Relaxed surfaces of AcNi2Fe (R-3m)

Miller indices refer to the conventional cell with roughly a = 4.1 Å, c = 15.0 Å. A slab's termination, or an adsorbate's site, needn't be the most stable one. Unless it was free, the lattice is the bulk crystal's, which may come from another functional.

A (0001) slab (8 Ac, 8 Fe and 16 Ni atoms), relaxed in PBEsol:
32
Lattice="4.0755 0 0 0 7.0589 0 0 0 35.9543" pbc="T T F"
Ac 0 0.012 8.259
Ni 2.038 5.905 9.982
Ni 0 2.315 10.071
Fe 2.038 1.184 10.523
Fe 0 4.689 10.458
Ni 2.038 3.539 10.602
Ni 0 7.031 10.918
Ac 0 2.391 12.918
Ac 2.038 5.846 12.948
Ni 2.038 1.179 15.075
Ni 0 4.705 15.09
Fe 0 0.003 15.461
Fe 2.038 3.528 15.481
Ni 0 2.351 15.834
Ni 2.038 5.885 15.847
Ac 2.038 1.177 17.97
Ac 0 4.706 17.984
Ni 2.038 3.532 20.12
Ni 0 7.057 20.107
Fe 0 2.355 20.473
Fe 2.038 5.88 20.493
Ni 2.038 1.177 20.864
Ni 0 4.703 20.879
Ac 0 0.036 23.006
Ac 2.038 3.492 23.037
Ni 2.038 5.91 25.036
Ni 0 2.343 25.352
Fe 0 4.698 25.431
Fe 2.038 1.193 25.496
Ni 2.038 3.567 25.883
Ni 0 7.036 25.972
Ac 2.038 5.871 27.695

A (0001) slab (4 Ac, 4 Fe and 8 Ni atoms, net moment 0.6 μB), relaxed in PBEsol with the first 8 atoms held:
16
Lattice="4.0755 0 0 -2.0377 3.5295 0 0 0 33.8201" pbc="T T F"
Ni 0 2.353 12.939
Fe 2.038 1.176 13.324
Ni 0 0 13.709
Ac 0 2.353 15.843
Ni 2.038 1.176 17.977
Fe 0 0 18.362
Ni 0 2.353 18.747
Ac 2.038 1.176 20.881
Ni 0 0 8.002
Fe 0 2.353 8.344
Ni 2.038 1.176 8.582
Ac 0 0 10.778
Ni 0 0 23.01
Fe 0 2.353 23.474
Ni 2.038 1.176 23.829
Ac 0 0 25.727

A (10-14) slab (8 Ac, 8 Fe and 16 Ni atoms), relaxed in PBEsol:
32
Lattice="4.0755 0 0 0 13.7889 0 0 0 24.7321" pbc="T T F"
Ni 2.038 2.248 8.297
Ni 2.038 9.142 8.297
Ac 0 6.876 8.456
Ac 0 13.77 8.456
Fe 0 3.394 8.619
Fe 0 10.288 8.619
Ni 2.038 4.566 9.074
Ni 2.038 11.46 9.074
Ni 0 4.824 10.453
Ni 0 11.718 10.453
Fe 2.038 5.915 11.028
Fe 2.038 12.809 11.028
Ac 2.038 2.398 11.097
Ac 2.038 9.292 11.097
Ni 0 0.067 11.666
Ni 0 6.962 11.666
Ni 2.038 0.266 13.066
Ni 2.038 7.16 13.066
Ac 0 4.83 13.635
Ac 0 11.724 13.635
Fe 0 1.313 13.705
Fe 0 8.207 13.705
Ni 2.038 2.403 14.279
Ni 2.038 9.298 14.279
Ni 0 2.661 15.658
Ni 0 9.556 15.658
Fe 2.038 3.834 16.113
Fe 2.038 10.728 16.113
Ac 2.038 0.352 16.276
Ac 2.038 7.246 16.276
Ni 0 4.98 16.435
Ni 0 11.874 16.435

A (10-17) slab (12 Ac, 12 Fe and 24 Ni atoms, net moment 0.8 μB), relaxed in PBEsol with the first 20 atoms held:
48
Lattice="4.0755 0 0 0 19.309 0 0 0 28.0585" pbc="T T F"
Ni 2.038 1.495 12.219
Ni 0 11.149 12.219
Fe 0 2.699 12.505
Fe 2.038 12.354 12.505
Ni 2.038 3.904 12.791
Ni 0 13.558 12.791
Ac 2.038 9.032 13.426
Ac 0 18.687 13.426
Ni 0 4.506 14.061
Ni 2.038 14.16 14.061
Fe 2.038 5.71 14.347
Fe 0 15.365 14.347
Ni 0 6.915 14.633
Ni 2.038 16.569 14.633
Ac 2.038 2.388 15.268
Ac 0 12.043 15.268
Ni 2.038 7.516 15.903
Ni 0 17.171 15.903
Fe 0 8.721 16.189
Fe 2.038 18.375 16.189
Ac 0 18.868 8.009
Ni 2.038 14.716 8.91
Fe 0 15.852 9.055
Ni 2.038 17.149 9.116
Ac 0 12.586 9.732
Ac 2.038 2.858 9.899
Ni 0 17.778 10.448
Fe 2.038 19.007 10.619
Ni 2.038 8.149 10.706
Fe 0 9.329 10.778
Ni 0 0.927 10.865
Ni 2.038 10.578 10.921
Ac 2.038 15.608 11.625
Ac 0 6.091 11.652
Ni 2.038 9.902 16.505
Ni 0 0.195 16.56
Ac 0 5.388 17.059
Ac 2.038 15.122 17.124
Ni 2.038 0.924 17.663
Ni 0 10.509 17.774
Fe 2.038 11.764 17.904
Ni 0 12.962 17.909
Fe 0 2.108 17.955
Ni 2.038 3.256 18.367
Ac 2.038 8.47 18.977
Ni 0 3.969 19.441
Fe 2.038 5.154 19.737
Ni 0 6.384 19.668
